Relaxed structures: P63/mmc Ta2GaC(0001) on P63/mmc Sr(10-10)

7 cells of Ta2GaC(0001) on 2 of Sr(10-10), with [1-540] along [1-21-3]; the film is strained by +4.4% and +0.1% in the plane and −2.2% along its normal. The learned potential PET-MAD placed the film on the substrate, for up to three pairs of terminations. DFT then relaxed up to 6 Å on each side of the interface, with the rest of the substrate held and the rest of the film rigid, and the same atoms of each slab alone.

The interface (14 C, 14 Ga, 16 Sr and 28 Ta atoms), relaxed in r2SCAN+rVV10:
72
Lattice="4.2755 7.1022 0 -4.2755 7.1022 0 0 0 38.4" pbc="T T F"
Sr -2.135 5.324 6.631
Sr 2.14 5.324 6.631
Sr 0.001 1.772 7.824
Sr 0.001 8.874 7.824
Sr 0.002 5.329 10.27
Sr 0.002 12.432 10.27
Sr -2.138 8.878 11.513
Sr 2.138 8.878 11.513
Sr -2.138 5.327 13.981
Sr 2.138 5.327 13.981
Sr -0.011 8.896 15.049
Sr 0.001 1.754 15.077
Sr -0.2 5.294 17.949
Sr 0.073 12.499 18.099
Sr 2.033 8.728 18.609
Sr -2.095 8.941 18.704
Ga 2.044 5.163 20.351
Ga 0.212 3.328 20.549
Ga -2.175 4.027 20.5
Ga -0.202 0.623 20.608
Ga -2.209 6.444 20.566
Ga 0.309 7.18 20.551
Ga -0.31 10.413 20.589
Ta 1.986 3.646 22.745
Ta -0.509 5.653 22.69
Ta 2.516 6.73 22.706
Ta -1.129 2.626 22.764
Ta -2.934 7.74 22.823
Ta 0.086 8.75 22.766
Ta 0.742 11.8 22.784
C 1.323 5.335 23.921
C -1.095 7.362 23.947
C 1.913 8.383 23.945
C 0.092 13.491 23.948
C 0.691 2.324 23.962
C -1.731 4.333 23.962
C -0.494 10.437 23.988
Ta 0.702 7.018 25.138
Ta -0.532 0.945 25.164
Ta 0.095 3.999 25.151
Ta -2.331 6.025 25.167
Ta -1.738 9.079 25.18
Ta 1.313 10.07 25.165
Ta -1.126 12.133 25.157
Ga -1.157 2.667 27.268
Ga 1.897 3.682 27.268
Ga -0.546 5.711 27.268
Ga 2.508 6.726 27.268
Ga -2.989 7.74 27.268
Ga 0.065 8.755 27.268
Ga 0.675 11.799 27.268
Ta -0.514 0.959 29.369
Ta 0.097 4.003 29.369
Ta -2.346 6.032 29.369
Ta 0.708 7.046 29.369
Ta -1.736 9.075 29.369
Ta 1.318 10.09 29.369
Ta -1.125 12.119 29.369
C 0.718 2.304 30.548
C -1.725 4.333 30.548
C 1.328 5.348 30.548
C -1.115 7.377 30.548
C 1.939 8.391 30.548
C -0.504 10.421 30.548
C 0.107 13.464 30.548
Ta -1.118 2.641 31.776
Ta 1.936 3.655 31.776
Ta -0.507 5.684 31.776
Ta 2.547 6.699 31.776
Ta -2.95 7.714 31.776
Ta 0.104 8.728 31.776
Ta 0.715 11.772 31.776

The strained slab of P63/mmc Ta2GaC(0001) alone (14 C, 14 Ga and 28 Ta atoms), relaxed in r2SCAN+rVV10:
56
Lattice="4.2755 7.1022 0 -4.2755 7.1022 0 0 0 25.6" pbc="T T F"
Ga -0.504 0.893 7.199
Ga 0.107 3.937 7.199
Ga -2.336 5.967 7.199
Ga 0.718 6.981 7.199
Ga -1.725 9.01 7.199
Ga 1.328 10.025 7.199
Ga -1.115 12.054 7.199
Ta -1.187 2.678 9.362
Ta 1.867 3.692 9.362
Ta -0.576 5.721 9.362
Ta 2.478 6.736 9.362
Ta -3.019 7.751 9.362
Ta 0.035 8.765 9.362
Ta 0.646 11.809 9.362
C 0.641 2.327 10.562
C -1.802 4.356 10.562
C 1.252 5.371 10.562
C -1.191 7.4 10.562
C 1.863 8.415 10.562
C -0.58 10.444 10.562
C 0.031 13.488 10.562
Ta 0.03 4.007 11.77
Ta -2.413 6.036 11.77
Ta 0.641 7.051 11.77
Ta 3.694 8.065 11.77
Ta -1.803 9.08 11.77
Ta 1.251 10.095 11.77
Ta -1.192 12.124 11.77
Ga -1.223 2.683 13.862
Ga 1.831 3.697 13.862
Ga -0.612 5.726 13.862
Ga 2.442 6.741 13.862
Ga -3.055 7.756 13.862
Ga -0.001 8.77 13.862
Ga 0.61 11.814 13.862
Ta -0.58 0.974 15.963
Ta 0.031 4.018 15.963
Ta -2.412 6.047 15.963
Ta 0.642 7.062 15.963
Ta -1.801 9.091 15.963
Ta 1.253 10.105 15.963
Ta -1.19 12.135 15.963
C 0.652 2.319 17.142
C -1.791 4.348 17.142
C 1.263 5.363 17.142
C -1.18 7.392 17.142
C 1.874 8.407 17.142
C -0.569 10.436 17.142
C 0.041 13.48 17.142
Ta -1.183 2.656 18.37
Ta 1.871 3.671 18.37
Ta -0.572 5.7 18.37
Ta 2.481 6.714 18.37
Ta -3.016 7.729 18.37
Ta 0.038 8.744 18.37
Ta 0.649 11.787 18.37

The interface (14 C, 14 Ga, 16 Sr and 28 Ta atoms), relaxed in r2SCAN+rVV10:
72
Lattice="4.2755 7.1022 0 -4.2755 7.1022 0 0 0 40.32" pbc="T T F"
Sr -2.135 5.324 7.29
Sr 2.14 5.324 7.29
Sr 0.001 1.772 8.483
Sr 0.001 8.874 8.483
Sr 0.002 5.329 10.929
Sr 0.002 12.432 10.929
Sr -2.138 8.878 12.172
Sr 2.138 8.878 12.172
Sr -2.138 5.327 14.641
Sr 2.138 5.327 14.641
Sr 0.007 1.786 15.587
Sr 0.004 8.88 15.583
Sr -0.009 5.573 18.75
Sr 0.021 12.709 18.776
Sr -2.127 9.205 18.978
Sr 2.15 9.152 19.002
Ta -0.333 3.836 21.914
Ta 2.727 4.869 21.93
Ta -2.752 5.881 21.931
Ta 0.299 6.918 21.944
Ta 3.355 7.896 21.929
Ta 0.88 9.959 21.948
Ta -2.159 8.916 22.024
C 0.272 2.166 23.118
C -2.149 4.198 23.102
C 0.893 5.211 23.096
C -1.531 7.222 23.125
C 1.521 8.261 23.115
C -0.936 10.294 23.126
C -0.319 13.321 23.115
Ta 1.505 3.534 24.324
Ta -0.931 5.545 24.318
Ta 2.119 6.562 24.319
Ta -3.382 7.572 24.328
Ta -0.317 8.593 24.334
Ta 2.73 9.609 24.317
Ta 0.295 11.639 24.32
Ga -0.28 3.829 26.438
Ga 2.774 4.843 26.438
Ga -2.723 5.858 26.438
Ga 0.331 6.873 26.438
Ga 3.384 7.887 26.438
Ga -2.113 8.902 26.438
Ga 0.941 9.916 26.438
Ta 1.51 3.519 28.552
Ta -0.933 5.548 28.552
Ta 2.121 6.563 28.552
Ta -3.376 7.578 28.552
Ta -0.322 8.592 28.552
Ta 2.732 9.607 28.552
Ta 0.289 11.636 28.552
C 0.287 2.169 29.769
C -2.156 4.198 29.769
C 0.898 5.213 29.769
C -1.545 7.242 29.769
C 1.508 8.257 29.769
C -0.935 10.286 29.769
C -0.324 13.329 29.769
Ta -0.33 3.867 30.977
Ta 2.724 4.882 30.977
Ta -2.773 5.896 30.977
Ta 0.28 6.911 30.977
Ta 3.334 7.926 30.977
Ta -2.163 8.94 30.977
Ta 0.891 9.955 30.977
Ga 1.49 3.529 33.07
Ga -0.953 5.558 33.07
Ga 2.101 6.572 33.07
Ga -3.396 7.587 33.07
Ga -0.343 8.602 33.07
Ga 2.711 9.616 33.07
Ga 0.268 11.646 33.07

The strained slab of P63/mmc Ta2GaC(0001) alone (14 C, 14 Ga and 28 Ta atoms), relaxed in r2SCAN+rVV10:
56
Lattice="4.2755 7.1022 0 -4.2755 7.1022 0 0 0 25.6" pbc="T T F"
Ta -0.316 3.859 7.263
Ta 2.738 4.873 7.263
Ta -2.759 5.888 7.263
Ta 0.294 6.903 7.263
Ta 3.348 7.917 7.263
Ta -2.149 8.932 7.263
Ta 0.905 9.946 7.263
C 0.299 2.167 8.402
C -2.144 4.196 8.402
C 0.91 5.21 8.402
C -1.533 7.239 8.402
C 1.521 8.254 8.402
C -0.922 10.283 8.402
C -0.312 13.327 8.402
Ta 1.526 3.522 9.622
Ta -0.917 5.551 9.622
Ta 2.137 6.566 9.622
Ta -3.36 7.58 9.622
Ta -0.307 8.595 9.622
Ta 2.747 9.61 9.622
Ta 0.304 11.639 9.622
Ga -0.277 3.83 11.741
Ga 2.777 4.845 11.741
Ga -2.72 5.859 11.741
Ga 0.334 6.874 11.741
Ga 3.388 7.888 11.741
Ga -2.109 8.903 11.741
Ga 0.945 9.918 11.741
Ta 1.514 3.52 13.854
Ta -0.929 5.55 13.854
Ta 2.125 6.564 13.854
Ta -3.372 7.579 13.854
Ta -0.318 8.593 13.854
Ta 2.736 9.608 13.854
Ta 0.293 11.637 13.854
C 0.291 2.17 15.072
C -2.152 4.199 15.072
C 0.901 5.214 15.072
C -1.542 7.243 15.072
C 1.512 8.258 15.072
C -0.931 10.287 15.072
C -0.32 13.331 15.072
Ta -0.327 3.868 16.279
Ta 2.727 4.883 16.279
Ta -2.77 5.897 16.279
Ta 0.284 6.912 16.279
Ta 3.338 7.927 16.279
Ta -2.159 8.941 16.279
Ta 0.895 9.956 16.279
Ga 1.494 3.53 18.372
Ga -0.95 5.559 18.372
Ga 2.104 6.574 18.372
Ga -3.393 7.588 18.372
Ga -0.339 8.603 18.372
Ga 2.715 9.617 18.372
Ga 0.272 11.647 18.372
